Relaxed structures from a DFT study of these cases:
- the reaction Al* + F* + H(Me2amd)(g) → Al(Me2amd)* + HF(g) (Me2amd = N,N'-dimethylacetamidinate) at a top Al atom (originally bonded to 5 F) on amorphous AlF3
- the reaction Al(Me2amd)* + 2 F* → Al vacancy + AlF2(Me2amd)(g) (Me2amd = N,N'-dimethylacetamidinate) at a top Al atom (originally bonded to 5 F) on amorphous AlF3
- the reaction Al* + 3 F* → Al vacancy + AlF3(g) at a top Al atom (originally bonded to 5 F) on amorphous AlF3
- the reaction Al* + 3 F* + H(Me2amd)(g) → Al vacancy + AlF2(Me2amd)(g) + HF(g) (Me2amd = N,N'-dimethylacetamidinate) at a top Al atom (originally bonded to 5 F) on amorphous AlF3
- a top Al atom (originally bonded to 5 F) carrying 1 Me2amd (the surface has 1 F fewer; Me2amd = N,N'-dimethylacetamidinate) on amorphous AlF3

They can include metastable forms and reference structures, such as a clean host or a free molecule. Learned potentials proposed many of the starting structures, and made any amorphous part.

A slab (Al26C4F77H9N2), relaxed in r2SCAN+rVV10 with the first 46 atoms held:
118
Lattice="11.8 0 0 0 11.8 0 0 0 30" pbc="T T F"
F 4.232 4.825 6
F 7.532 1.779 6.13
F 10.342 5.325 6.443
F 2.016 9.974 6.829
F 7.903 9.888 6.899
Al 4.697 4.267 7.444
F 6.122 3.341 7.53
Al 11.364 5.458 7.707
F 3.71 11.646 7.723
Al 7.35 1.844 7.753
F 1.009 4.67 7.779
F 11.747 7.155 7.963
F 8.115 0.281 8.149
F 3.412 3.431 8.271
Al 2.283 10.611 8.316
F 5.844 1.202 8.478
F 8.47 3.032 8.482
Al 7.776 10.323 8.475
F 5.192 5.487 8.572
F 8.336 5.902 8.649
F 10.634 9.55 8.709
F 6.002 10.549 8.81
F 1.229 0.101 8.916
F 10.462 4.67 9.047
F 7.917 8.578 9.028
F 1.334 9.37 9.172
Al 4.735 11.797 9.189
F 10.519 0.716 9.45
Al 11.653 8.364 9.37
F 3.644 1.397 9.634
Al 8.75 4.389 9.651
F 3.485 10.546 9.693
F 10.215 7.314 9.765
F 1.349 2.265 10.023
F 6.98 4.283 10.031
F 1.316 7.132 9.981
Al 8.42 7.184 9.966
Al 3.026 3.008 10.056
Al 0.193 0.911 10.197
F 8.186 10.702 10.195
F 4.612 3.821 10.345
F 2.213 4.594 10.252
F 6.625 6.798 10.317
F 7.722 1.379 10.414
Al 5.566 5.362 10.387
F 4.015 6.357 10.532
F 5.317 0.175 10.883
F 8.84 5.687 10.891
F 9.317 3.34 10.975
Al 2.309 6.221 11.119
F 11.471 8.988 11.112
F 0.523 11.387 11.337
Al 8.428 0.21 11.388
F 8.632 8.201 11.448
F 11.196 1.851 11.523
F 3.245 2.465 11.797
F 0.771 5.863 11.924
F 9.889 11.086 11.887
F 5.303 9.748 12.057
F 5.82 5.035 12.161
F 2.49 7.559 12.313
F 3.108 5.125 12.423
Al 11.393 10.165 12.44
F 7.107 11.572 12.496
F 8.936 1.443 12.608
Al 10.033 2.84 12.564
F 11.182 4.162 12.558
Al 5.286 11.462 12.601
F 3.433 11.674 12.558
F 10.253 6.645 12.748
F 5.275 7.324 12.659
F 7.617 6.533 12.884
F 1.352 1.754 13.043
F 1.103 9.473 13.101
Al 8.885 7.801 13.186
Al 3.154 1.523 13.32
F 4.978 1.281 13.437
Al 11.622 5.676 13.404
F 10.164 9.117 13.36
F 7.414 8.911 13.523
F 8.97 3.921 13.565
Al 5.535 8.828 13.617
Al 6.103 6.038 13.659
F 11.599 11.413 13.8
F 10.911 2.126 14.011
F 0.533 7.164 14.039
Al 2.066 8.189 14.029
F 3.771 8.862 13.978
Al 3.006 4.908 14.111
F 1.261 4.7 14.198
F 5.522 10.575 14.197
F 3.238 3.138 14.255
F 4.733 5.127 14.42
Al 0.506 1.074 14.471
F 2.378 0.724 14.738
F 2.829 6.558 14.677
F 7.137 5.124 14.783
F 10.69 5.22 14.84
F 8.947 7.008 14.783
F 5.905 7.49 14.83
Al 8.912 5.015 15.177
H 8.447 1.671 15.278
F 1.763 8.849 15.531
F 0.261 1.228 16.094
C 8.732 1.998 16.277
N 8.876 3.434 16.269
H 9.666 1.492 16.54
H 7.948 1.67 16.966
N 8.939 5.466 17.037
C 8.946 4.177 17.367
H 8.999 7.486 17.446
C 9.129 6.544 17.973
H 10.135 6.546 18.41
H 9.429 2.645 18.775
C 9.011 3.65 18.758
H 8.402 6.513 18.792
H 8.006 3.61 19.186
H 9.611 4.303 19.39

A slab (Al26C4F77H9N2), relaxed in r2SCAN+rVV10 with the first 46 atoms held:
118
Lattice="11.8 0 0 0 11.8 0 0 0 30" pbc="T T F"
F 4.232 4.825 6
F 7.532 1.779 6.13
F 10.342 5.325 6.443
F 2.016 9.974 6.829
F 7.903 9.888 6.899
Al 4.697 4.267 7.444
F 6.122 3.341 7.53
Al 11.364 5.458 7.707
F 3.71 11.646 7.723
Al 7.35 1.844 7.753
F 1.009 4.67 7.779
F 11.747 7.155 7.963
F 8.115 0.281 8.149
F 3.412 3.431 8.271
Al 2.283 10.611 8.316
F 5.844 1.202 8.478
F 8.47 3.032 8.482
Al 7.776 10.323 8.475
F 5.192 5.487 8.572
F 8.336 5.902 8.649
F 10.634 9.55 8.709
F 6.002 10.549 8.81
F 1.229 0.101 8.916
F 10.462 4.67 9.047
F 7.917 8.578 9.028
F 1.334 9.37 9.172
Al 4.735 11.797 9.189
F 10.519 0.716 9.45
Al 11.653 8.364 9.37
F 3.644 1.397 9.634
Al 8.75 4.389 9.651
F 3.485 10.546 9.693
F 10.215 7.314 9.765
F 1.349 2.265 10.023
F 6.98 4.283 10.031
F 1.316 7.132 9.981
Al 8.42 7.184 9.966
Al 3.026 3.008 10.056
Al 0.193 0.911 10.197
F 8.186 10.702 10.195
F 4.612 3.821 10.345
F 2.213 4.594 10.252
F 6.625 6.798 10.317
F 7.722 1.379 10.414
Al 5.566 5.362 10.387
F 4.015 6.357 10.532
F 5.314 0.189 10.88
F 8.837 5.681 10.897
F 9.312 3.322 10.968
Al 2.296 6.218 11.125
F 11.494 8.998 11.1
F 0.559 11.402 11.336
Al 8.421 0.198 11.38
F 11.217 1.858 11.521
F 8.621 8.199 11.452
F 3.243 2.482 11.799
F 9.926 11.121 11.824
F 0.745 5.859 11.932
F 5.237 9.766 12.045
F 5.848 5.05 12.164
F 2.472 7.547 12.327
F 3.088 5.125 12.43
Al 11.413 10.189 12.418
Al 10.042 2.795 12.534
F 7.092 11.573 12.487
F 3.415 11.705 12.548
F 8.949 1.404 12.604
F 11.1 4.189 12.567
F 5.288 7.329 12.649
Al 5.266 11.474 12.595
F 10.224 6.7 12.777
F 7.665 6.55 12.977
F 1.353 1.795 13.056
F 1.11 9.481 13.1
Al 8.877 7.899 13.229
Al 3.153 1.545 13.322
F 10.175 9.21 13.309
F 4.971 1.299 13.436
Al 11.563 5.706 13.406
F 7.343 8.982 13.441
F 8.894 3.754 13.571
Al 5.515 8.842 13.599
Al 6.119 6.057 13.667
F 11.619 11.44 13.786
F 10.91 2.13 14.007
Al 2.046 8.193 14.04
F 3.758 8.847 13.986
Al 2.978 4.925 14.12
F 0.507 7.167 14.061
F 1.215 4.717 14.206
F 5.479 10.596 14.188
F 3.223 3.16 14.269
F 4.722 5.155 14.407
Al 0.518 1.09 14.476
F 2.38 0.736 14.738
F 2.8 6.561 14.703
F 7.15 5.066 14.771
F 10.529 5.209 14.794
F 5.91 7.5 14.823
F 8.971 7.444 14.869
Al 8.853 4.647 15.169
H 8.584 1.323 15.388
F 1.748 8.862 15.539
F 0.271 1.27 16.097
N 8.848 3.154 16.311
C 8.779 1.713 16.386
H 9.719 1.275 16.734
H 7.965 1.376 17.036
N 8.872 5.231 16.984
H 8.827 7.266 17.292
C 8.906 3.963 17.375
C 9.021 6.362 17.865
H 10.036 6.436 18.272
H 8.317 6.322 18.702
C 8.991 3.51 18.79
H 9.344 2.483 18.855
H 8.003 3.566 19.253
H 9.654 4.161 19.357

A slab (Al26C4F77H9N2), relaxed in r2SCAN+rVV10 with the first 46 atoms held:
118
Lattice="11.8 0 0 0 11.8 0 0 0 30" pbc="T T F"
F 4.232 4.825 6
F 7.532 1.779 6.13
F 10.342 5.325 6.443
F 2.016 9.974 6.829
F 7.903 9.888 6.899
Al 4.697 4.267 7.444
F 6.122 3.341 7.53
Al 11.364 5.458 7.707
F 3.71 11.646 7.723
Al 7.35 1.844 7.753
F 1.009 4.67 7.779
F 11.747 7.155 7.963
F 8.115 0.281 8.149
F 3.412 3.431 8.271
Al 2.283 10.611 8.316
F 5.844 1.202 8.478
F 8.47 3.032 8.482
Al 7.776 10.323 8.475
F 5.192 5.487 8.572
F 8.336 5.902 8.649
F 10.634 9.55 8.709
F 6.002 10.549 8.81
F 1.229 0.101 8.916
F 10.462 4.67 9.047
F 7.917 8.578 9.028
F 1.334 9.37 9.172
Al 4.735 11.797 9.189
F 10.519 0.716 9.45
Al 11.653 8.364 9.37
F 3.644 1.397 9.634
Al 8.75 4.389 9.651
F 3.485 10.546 9.693
F 10.215 7.314 9.765
F 1.349 2.265 10.023
F 6.98 4.283 10.031
F 1.316 7.132 9.981
Al 8.42 7.184 9.966
Al 3.026 3.008 10.056
Al 0.193 0.911 10.197
F 8.186 10.702 10.195
F 4.612 3.821 10.345
F 2.213 4.594 10.252
F 6.625 6.798 10.317
F 7.722 1.379 10.414
Al 5.566 5.362 10.387
F 4.015 6.357 10.532
F 5.317 0.175 10.884
F 8.84 5.687 10.891
F 9.317 3.341 10.975
Al 2.308 6.221 11.12
F 11.471 8.988 11.112
F 0.522 11.387 11.337
Al 8.428 0.21 11.388
F 8.632 8.201 11.448
F 11.197 1.852 11.521
F 3.245 2.465 11.797
F 0.771 5.864 11.926
F 9.889 11.086 11.887
F 5.303 9.748 12.056
F 5.819 5.035 12.16
F 2.49 7.559 12.313
F 3.106 5.125 12.424
Al 11.393 10.165 12.441
F 7.107 11.572 12.496
F 8.937 1.443 12.608
Al 10.035 2.84 12.563
F 11.181 4.164 12.559
Al 5.286 11.462 12.602
F 3.433 11.673 12.559
F 10.252 6.646 12.749
F 5.274 7.323 12.659
F 7.616 6.534 12.882
F 1.353 1.751 13.041
F 1.103 9.473 13.101
Al 8.884 7.8 13.186
Al 3.155 1.523 13.32
F 4.978 1.281 13.437
Al 11.621 5.677 13.406
F 10.163 9.117 13.36
F 7.412 8.911 13.522
F 8.971 3.92 13.565
Al 5.535 8.828 13.617
Al 6.102 6.038 13.658
F 11.598 11.413 13.801
F 10.913 2.127 14.009
F 0.533 7.165 14.04
Al 2.066 8.189 14.03
F 3.771 8.862 13.978
Al 3.004 4.908 14.112
F 1.259 4.7 14.199
F 5.521 10.575 14.197
F 3.236 3.138 14.254
F 4.732 5.127 14.42
Al 0.507 1.074 14.471
F 2.379 0.724 14.739
F 2.828 6.558 14.676
F 7.136 5.119 14.777
F 10.688 5.222 14.843
F 8.943 7.007 14.782
F 5.905 7.488 14.83
Al 8.909 5.007 15.175
H 8.594 1.634 15.279
F 1.764 8.852 15.53
F 0.263 1.231 16.094
C 8.755 1.992 16.295
N 8.874 3.429 16.269
H 9.66 1.51 16.676
H 7.902 1.662 16.898
N 8.909 5.464 17.037
C 8.91 4.176 17.368
H 8.915 7.488 17.423
C 9.038 6.555 17.969
H 10.022 6.581 18.451
C 8.948 3.623 18.749
H 9.766 2.906 18.835
H 8.273 6.524 18.752
H 8.024 3.077 18.954
H 9.07 4.402 19.496

A slab (Al26C4F77H9N2), relaxed in r2SCAN+rVV10 with the first 46 atoms held:
118
Lattice="11.8 0 0 0 11.8 0 0 0 30" pbc="T T F"
F 4.232 4.825 6
F 7.532 1.779 6.13
F 10.342 5.325 6.443
F 2.016 9.974 6.829
F 7.903 9.888 6.899
Al 4.697 4.267 7.444
F 6.122 3.341 7.53
Al 11.364 5.458 7.707
F 3.71 11.646 7.723
Al 7.35 1.844 7.753
F 1.009 4.67 7.779
F 11.747 7.155 7.963
F 8.115 0.281 8.149
F 3.412 3.431 8.271
Al 2.283 10.611 8.316
F 5.844 1.202 8.478
F 8.47 3.032 8.482
Al 7.776 10.323 8.475
F 5.192 5.487 8.572
F 8.336 5.902 8.649
F 10.634 9.55 8.709
F 6.002 10.549 8.81
F 1.229 0.101 8.916
F 10.462 4.67 9.047
F 7.917 8.578 9.028
F 1.334 9.37 9.172
Al 4.735 11.797 9.189
F 10.519 0.716 9.45
Al 11.653 8.364 9.37
F 3.644 1.397 9.634
Al 8.75 4.389 9.651
F 3.485 10.546 9.693
F 10.215 7.314 9.765
F 1.349 2.265 10.023
F 6.98 4.283 10.031
F 1.316 7.132 9.981
Al 8.42 7.184 9.966
Al 3.026 3.008 10.056
Al 0.193 0.911 10.197
F 8.186 10.702 10.195
F 4.612 3.821 10.345
F 2.213 4.594 10.252
F 6.625 6.798 10.317
F 7.722 1.379 10.414
Al 5.566 5.362 10.387
F 4.015 6.357 10.532
F 5.315 0.174 10.884
F 9.338 3.311 10.942
F 8.824 5.676 10.911
Al 2.287 6.213 11.126
F 11.525 9.003 11.073
F 0.617 11.406 11.316
Al 8.43 0.205 11.376
F 11.233 1.852 11.521
F 8.545 8.111 11.523
F 9.978 11.174 11.745
F 3.246 2.475 11.798
F 0.733 5.885 11.951
F 5.256 9.745 12.063
F 5.882 5.063 12.155
F 2.484 7.546 12.324
F 3.057 5.12 12.436
Al 11.451 10.225 12.357
Al 10.056 2.789 12.526
F 7.105 11.557 12.486
F 8.961 1.4 12.598
F 11.11 4.195 12.555
Al 5.276 11.462 12.603
F 3.423 11.685 12.554
F 5.406 7.311 12.66
F 10.213 6.726 12.821
F 1.357 1.768 13.048
F 10.16 9.26 13.145
F 1.112 9.474 13.081
Al 3.154 1.532 13.323
Al 8.929 7.94 13.329
F 4.972 1.288 13.434
Al 11.541 5.698 13.428
F 7.795 6.509 13.359
F 8.903 3.779 13.48
F 7.351 8.967 13.514
Al 5.528 8.822 13.62
Al 6.105 5.98 13.705
F 11.622 11.436 13.744
F 10.927 2.139 13.999
Al 2.043 8.186 14.026
F 3.775 8.799 13.988
Al 2.922 4.916 14.126
F 0.487 7.177 14.066
F 1.166 4.71 14.225
F 5.478 10.577 14.201
F 3.193 3.159 14.263
F 4.641 5.188 14.414
Al 0.508 1.079 14.475
F 6.942 4.66 14.571
F 2.386 0.733 14.74
F 2.738 6.558 14.711
F 10.458 5.234 14.791
F 5.881 7.449 14.87
Al 8.734 4.66 15.057
N 9.291 7.977 15.235
H 11.115 9.035 15.245
F 1.739 8.889 15.51
H 9.707 10.08 15.514
C 10.139 9.095 15.717
F 0.247 1.155 16.094
F 8.887 3.375 16.088
N 8.244 6.121 16.187
C 8.58 7.401 16.218
H 10.325 9.01 16.785
H 7.223 4.555 17.137
H 6.328 6.082 17.123
C 7.32 5.633 17.226
H 8.251 9.292 17.202
C 8.114 8.232 17.385
H 7.052 8.047 17.549
H 7.699 5.844 18.226
H 8.63 7.966 18.311
